Relaxed structures: Fm-3m Ni(111) on P63/mmc Be(10-11)

7 cells of Ni(111) on 4 of Be(10-11), with [1-21] along [2-1-1-3]; the film is strained by +2.6% and −1.5% in the plane and −0.6% along its normal. The learned potential PET-MAD placed the film on the substrate, for up to three pairs of terminations. DFT then relaxed up to 6 Å on each side of the interface, with the rest of the substrate held and the rest of the film rigid, and the same atoms of each slab alone.

The interface (Be48Ni42), relaxed in r2SCAN+rVV10:
90
Lattice="1.1307 4.0756 0 -7.9149 4.0756 0 0 0 33.6" pbc="T T F"
Be -6.788 3.939 6.595
Be -4.526 3.939 6.595
Be -2.265 3.939 6.595
Be -0.003 3.939 6.595
Be -3.398 2.094 6.826
Be -1.136 2.094 6.826
Be -6.79 6.169 6.826
Be -4.528 6.169 6.826
Be -0.003 0.81 8.241
Be -5.656 4.886 8.241
Be -3.395 4.886 8.241
Be -1.134 4.886 8.241
Be -4.525 3.002 8.586
Be -2.264 3.002 8.586
Be -0.002 3.002 8.586
Be -5.656 7.077 8.586
Be -1.133 1.723 9.977
Be -6.787 5.799 9.977
Be -4.525 5.799 9.977
Be -2.264 5.799 9.977
Be -5.655 3.923 10.281
Be -3.393 3.923 10.281
Be -1.132 3.923 10.281
Be -6.785 7.999 10.281
Be -4.519 2.661 11.695
Be -2.261 2.658 11.692
Be 0.001 2.666 11.691
Be -5.649 6.745 11.694
Be -1.12 0.789 11.997
Be -6.773 4.871 11.994
Be -4.514 4.861 11.991
Be -2.253 4.854 11.994
Be -5.631 3.614 13.431
Be -3.376 3.58 13.432
Be -1.127 3.58 13.416
Be -6.769 7.692 13.414
Be -2.26 1.681 13.7
Be 0.009 1.736 13.709
Be -5.648 5.816 13.7
Be -3.392 5.771 13.698
Be -2.264 4.523 15.223
Be 0.051 4.513 15.174
Be -6.682 4.607 15.186
Be -4.482 4.59 15.198
Be -3.493 2.605 15.388
Be -1.268 2.604 15.401
Be -4.554 6.727 15.381
Be -6.815 6.777 15.393
Ni -0.92 5.035 17.014
Ni -3.352 5.554 16.995
Ni -2.62 3.289 17.143
Ni -5.107 3.773 17.107
Ni -7.575 4.332 17.079
Ni -5.756 6.049 17.086
Ni -0.216 2.644 17.179
Ni -0.656 1.259 19.095
Ni -3.084 1.854 19.075
Ni -1.276 3.617 19.125
Ni -3.717 4.187 19.099
Ni -6.149 4.742 19.098
Ni -4.364 6.493 19.094
Ni -6.763 7.076 19.133
Ni -1.706 2.226 21.084
Ni -4.124 2.808 21.087
Ni -6.539 3.387 21.102
Ni 0.079 3.973 21.1
Ni -2.352 4.559 21.089
Ni -4.774 5.136 21.09
Ni -7.196 5.713 21.094
Ni -0.338 2.603 23.087
Ni -2.761 3.186 23.087
Ni -5.184 3.768 23.087
Ni -7.607 4.35 23.087
Ni -0.984 4.932 23.087
Ni -3.407 5.515 23.087
Ni -5.83 6.097 23.087
Ni -0.715 1.245 25.077
Ni -3.138 1.827 25.077
Ni -1.361 3.574 25.077
Ni -3.784 4.156 25.077
Ni -6.207 4.738 25.077
Ni -4.43 6.485 25.077
Ni -6.853 7.067 25.077
Ni -1.738 2.215 27.068
Ni -4.161 2.798 27.068
Ni 0.039 3.962 27.068
Ni -2.384 4.544 27.068
Ni -4.807 5.127 27.068
Ni -7.23 5.709 27.068
Ni -5.453 7.455 27.068

The strained slab of Fm-3m Ni(111) alone (Ni42), relaxed in r2SCAN+rVV10:
42
Lattice="1.1307 4.0756 0 -7.9149 4.0756 0 0 0 23.04" pbc="T T F"
Ni -0.243 2.63 6.554
Ni -2.666 3.212 6.554
Ni -5.089 3.794 6.554
Ni -7.512 4.376 6.554
Ni -0.889 4.958 6.554
Ni -3.312 5.541 6.554
Ni -5.735 6.123 6.554
Ni -0.628 1.271 8.527
Ni -3.051 1.853 8.527
Ni -1.274 3.6 8.527
Ni -3.697 4.182 8.527
Ni -6.12 4.764 8.527
Ni -4.344 6.511 8.527
Ni -6.766 7.093 8.527
Ni -1.665 2.239 10.517
Ni -4.088 2.821 10.517
Ni -6.51 3.403 10.517
Ni 0.112 3.985 10.517
Ni -2.311 4.567 10.517
Ni -4.734 5.15 10.517
Ni -7.157 5.732 10.517
Ni -0.266 2.625 12.515
Ni -2.689 3.208 12.515
Ni -5.112 3.79 12.515
Ni -7.535 4.372 12.515
Ni -0.912 4.954 12.515
Ni -3.335 5.536 12.515
Ni -5.758 6.119 12.515
Ni -0.643 1.267 14.506
Ni -3.066 1.849 14.506
Ni -1.289 3.596 14.506
Ni -3.712 4.178 14.506
Ni -6.135 4.76 14.506
Ni -4.358 6.507 14.506
Ni -6.781 7.089 14.506
Ni -1.666 2.237 16.497
Ni -4.089 2.819 16.497
Ni -6.512 3.402 16.497
Ni 0.111 3.984 16.497
Ni -2.312 4.566 16.497
Ni -4.735 5.148 16.497
Ni -7.158 5.731 16.497
